Relaxed structures from a DFT study of Si on Ga's site next to interstitial N in GaN (P63mc)

They can include metastable forms, forms that only their symmetry keeps from distorting, and reference structures, such as a clean host or a free molecule. Many lattices were held, and may come from another functional. Learned potentials proposed many of the starting structures, and made any amorphous part.

A supercell with the defect (35 Ga, 37 N and 1 Si atoms), relaxed in r2SCAN:
73
Lattice="-7.9599 2.7574 5.1846 7.9599 -2.7574 5.1846 4.7759 8.2721 5.1846" pbc="T T T"
N -0.051 1.93 1.947
Ga -1.591 0.924 2.581
Ga 1.523 1.103 2.706
N -1.598 0.918 4.54
N 4.777 0.927 4.544
N 6.392 -1.84 4.556
N 1.59 1.037 4.643
N -3.183 3.673 4.552
N -0.008 3.708 4.555
N 3.222 3.719 4.57
Ga 4.789 -0.915 5.166
Ga -3.194 1.839 5.17
Ga 6.373 1.834 5.19
Ga -0.03 1.874 5.223
Ga 3.213 1.876 5.222
Ga -1.599 4.61 5.197
Ga 1.602 4.593 5.204
Ga 4.817 4.645 5.204
Ga 3.223 7.361 5.186
N 6.841 7.08 6.607
N 4.786 -0.904 7.112
N -3.065 1.832 7.118
N 6.344 1.88 7.138
N 8.023 4.498 7.128
N -1.6 4.594 7.15
N -0.033 7.339 7.102
N 3.083 7.362 7.122
N 0.029 1.847 7.167
N 3.204 1.846 7.168
N -4.792 4.58 7.153
N 1.588 4.589 7.155
N 4.759 4.631 7.153
Ga 1.613 0.886 7.704
Ga 8.14 6.334 7.717
N 6.014 7.561 7.691
Ga -1.53 0.914 7.798
Ga 4.787 0.923 7.783
Ga 7.932 0.981 7.783
Ga 9.598 3.626 7.793
Ga -3.192 3.656 7.777
Ga -0.003 3.678 7.792
Ga 3.181 3.672 7.799
Ga 6.365 3.716 7.777
Ga -4.763 6.422 7.801
Ga -1.601 6.428 7.784
Ga 1.535 6.434 7.772
Ga 4.582 6.415 7.89
N -0.045 9.217 9.595
N 1.594 0.748 9.713
N 0.012 3.655 9.741
N 6.361 3.687 9.728
N 9.599 3.665 9.737
N -1.589 6.436 9.737
N 1.566 6.438 9.727
N 8.007 6.414 9.666
N -3.03 9.278 9.709
N 3.162 3.625 9.751
N 4.676 6.384 9.827
Ga 6.353 7.365 10.143
Si -1.493 10.054 10.188
Ga 7.975 4.587 10.339
Ga 0.018 1.811 10.38
Ga 3.164 1.777 10.389
Ga 1.592 4.592 10.38
Ga 4.753 4.559 10.405
Ga -0.015 7.362 10.366
Ga 3.142 7.362 10.41
N 6.382 7.351 12.193
N 1.613 4.566 12.33
N 4.773 4.582 12.352
N 3.196 7.352 12.355
Ga 7.961 6.435 12.831
Ga 4.82 6.446 12.886

A supercell with the defect (35 Ga, 37 N and 1 Si atoms), relaxed in HSE06:
73
Lattice="-7.9599 2.7574 5.1846 7.9599 -2.7574 5.1846 4.7759 8.2721 5.1846" pbc="T T T"
N -0.05 1.929 1.95
Ga -1.593 0.925 2.582
Ga 1.523 1.095 2.704
N -1.598 0.918 4.542
N 4.777 0.927 4.545
N 6.391 -1.84 4.556
N 1.589 1.032 4.641
N -3.183 3.674 4.552
N -0.007 3.707 4.557
N 3.221 3.719 4.57
Ga 4.787 -0.915 5.164
Ga -3.192 1.841 5.171
Ga 6.372 1.833 5.19
Ga -0.028 1.873 5.222
Ga 3.211 1.875 5.22
Ga -1.598 4.61 5.196
Ga 1.602 4.595 5.204
Ga 4.817 4.643 5.206
Ga 3.22 7.363 5.189
N 6.841 7.081 6.605
N 4.784 -0.904 7.112
N -3.066 1.832 7.12
N 6.345 1.879 7.139
N 8.023 4.499 7.129
N -1.599 4.595 7.15
N -0.031 7.34 7.102
N 3.084 7.362 7.125
N 0.028 1.846 7.167
N 3.202 1.846 7.167
N -4.793 4.582 7.155
N 1.587 4.59 7.155
N 4.759 4.631 7.156
Ga 1.613 0.887 7.704
Ga 8.136 6.337 7.711
N 6.014 7.562 7.67
Ga -1.531 0.914 7.796
Ga 4.785 0.923 7.781
Ga 7.933 0.979 7.783
Ga 9.597 3.628 7.792
Ga -3.191 3.658 7.776
Ga -0.002 3.677 7.792
Ga 3.18 3.672 7.798
Ga 6.365 3.713 7.777
Ga -4.763 6.424 7.8
Ga -1.6 6.429 7.782
Ga 1.537 6.434 7.772
Ga 4.588 6.419 7.888
N -0.041 9.215 9.597
N 1.595 0.75 9.714
N 0.012 3.654 9.741
N 6.361 3.686 9.729
N 9.598 3.667 9.737
N -1.589 6.436 9.737
N 1.567 6.437 9.729
N 8.003 6.416 9.664
N -3.031 9.277 9.711
N 3.162 3.626 9.752
N 4.68 6.387 9.826
Ga 6.353 7.364 10.153
Si -1.49 10.053 10.185
Ga 7.974 4.588 10.338
Ga 0.015 1.811 10.382
Ga 3.166 1.777 10.39
Ga 1.591 4.591 10.38
Ga 4.754 4.562 10.403
Ga -0.015 7.358 10.367
Ga 3.144 7.361 10.408
N 6.382 7.35 12.204
N 1.613 4.568 12.332
N 4.773 4.582 12.351
N 3.197 7.352 12.355
Ga 7.962 6.434 12.835
Ga 4.819 6.445 12.887

A supercell with the defect (35 Ga, 37 N and 1 Si atoms), relaxed in PBEsol:
73
Lattice="-7.9599 2.7574 5.1846 7.9599 -2.7574 5.1846 4.7759 8.2721 5.1846" pbc="T T T"
N -0.055 1.935 1.948
Ga -1.593 0.925 2.582
Ga 1.519 1.107 2.705
N -1.595 0.917 4.54
N 4.777 0.927 4.544
N 6.391 -1.84 4.556
N 1.59 1.037 4.641
N -3.182 3.674 4.551
N -0.008 3.709 4.555
N 3.222 3.719 4.57
Ga 4.787 -0.915 5.165
Ga -3.189 1.841 5.17
Ga 6.372 1.834 5.19
Ga -0.029 1.875 5.223
Ga 3.212 1.876 5.222
Ga -1.599 4.611 5.197
Ga 1.602 4.593 5.205
Ga 4.816 4.644 5.206
Ga 3.219 7.362 5.188
N 6.846 7.078 6.624
N 4.784 -0.903 7.111
N -3.057 1.832 7.117
N 6.342 1.883 7.138
N 8.026 4.491 7.127
N -1.6 4.594 7.149
N -0.035 7.34 7.101
N 3.077 7.364 7.122
N 0.032 1.847 7.167
N 3.204 1.847 7.168
N -4.793 4.578 7.153
N 1.587 4.589 7.155
N 4.758 4.635 7.154
Ga 1.615 0.887 7.705
Ga 8.156 6.325 7.713
N 6.003 7.568 7.676
Ga -1.525 0.913 7.799
Ga 4.787 0.924 7.782
Ga 7.93 0.985 7.784
Ga 9.601 3.622 7.793
Ga -3.192 3.656 7.777
Ga -0.003 3.678 7.793
Ga 3.181 3.674 7.8
Ga 6.364 3.718 7.777
Ga -4.763 6.42 7.801
Ga -1.602 6.429 7.783
Ga 1.532 6.434 7.772
Ga 4.576 6.419 7.89
N -0.033 9.21 9.598
N 1.593 0.755 9.714
N 0.011 3.656 9.741
N 6.36 3.688 9.728
N 9.598 3.665 9.736
N -1.59 6.435 9.736
N 1.568 6.435 9.727
N 8.006 6.414 9.659
N -3.036 9.275 9.711
N 3.163 3.625 9.751
N 4.676 6.384 9.826
Ga 6.353 7.365 10.138
Si -1.489 10.052 10.192
Ga 7.974 4.587 10.338
Ga 0.016 1.813 10.382
Ga 3.165 1.776 10.389
Ga 1.592 4.59 10.38
Ga 4.752 4.56 10.405
Ga -0.014 7.356 10.366
Ga 3.142 7.361 10.41
N 6.383 7.351 12.196
N 1.614 4.563 12.33
N 4.771 4.581 12.352
N 3.197 7.352 12.355
Ga 7.962 6.435 12.834
Ga 4.821 6.445 12.887

A supercell with the defect (35 Ga, 37 N and 1 Si atoms), relaxed in RPBE:
73
Lattice="-7.9599 2.7574 5.1846 7.9599 -2.7574 5.1846 4.7759 8.2721 5.1846" pbc="T T T"
N -0.054 1.934 1.945
Ga -1.59 0.923 2.581
Ga 1.522 1.111 2.706
N -1.598 0.917 4.539
N 4.777 0.927 4.544
N 6.392 -1.84 4.557
N 1.591 1.041 4.645
N -3.182 3.674 4.552
N -0.009 3.709 4.555
N 3.224 3.721 4.571
Ga 4.789 -0.915 5.167
Ga -3.196 1.839 5.169
Ga 6.373 1.833 5.19
Ga -0.033 1.875 5.224
Ga 3.215 1.878 5.224
Ga -1.6 4.612 5.197
Ga 1.602 4.591 5.206
Ga 4.818 4.648 5.204
Ga 3.224 7.36 5.184
N 6.842 7.079 6.616
N 4.787 -0.903 7.113
N -3.059 1.833 7.116
N 6.342 1.884 7.138
N 8.026 4.492 7.128
N -1.601 4.594 7.15
N -0.036 7.339 7.101
N 3.079 7.363 7.118
N 0.031 1.848 7.169
N 3.205 1.846 7.17
N -4.791 4.578 7.151
N 1.588 4.589 7.156
N 4.758 4.633 7.153
Ga 1.615 0.884 7.702
Ga 8.152 6.328 7.719
N 6.011 7.563 7.695
Ga -1.526 0.913 7.8
Ga 4.788 0.923 7.784
Ga 7.93 0.986 7.783
Ga 9.601 3.621 7.794
Ga -3.193 3.655 7.776
Ga -0.003 3.679 7.793
Ga 3.181 3.673 7.8
Ga 6.363 3.719 7.777
Ga -4.763 6.419 7.802
Ga -1.601 6.428 7.785
Ga 1.532 6.434 7.773
Ga 4.574 6.414 7.891
N -0.043 9.216 9.593
N 1.592 0.748 9.712
N 0.012 3.655 9.741
N 6.36 3.688 9.728
N 9.6 3.664 9.737
N -1.59 6.435 9.737
N 1.565 6.439 9.727
N 8.009 6.412 9.665
N -3.031 9.28 9.709
N 3.161 3.622 9.752
N 4.674 6.381 9.83
Ga 6.353 7.365 10.129
Si -1.492 10.054 10.189
Ga 7.976 4.585 10.338
Ga 0.02 1.811 10.379
Ga 3.162 1.773 10.387
Ga 1.592 4.593 10.379
Ga 4.752 4.556 10.407
Ga -0.017 7.363 10.367
Ga 3.14 7.362 10.412
N 6.382 7.351 12.185
N 1.614 4.563 12.33
N 4.772 4.581 12.354
N 3.197 7.352 12.358
Ga 7.96 6.436 12.827
Ga 4.824 6.446 12.884
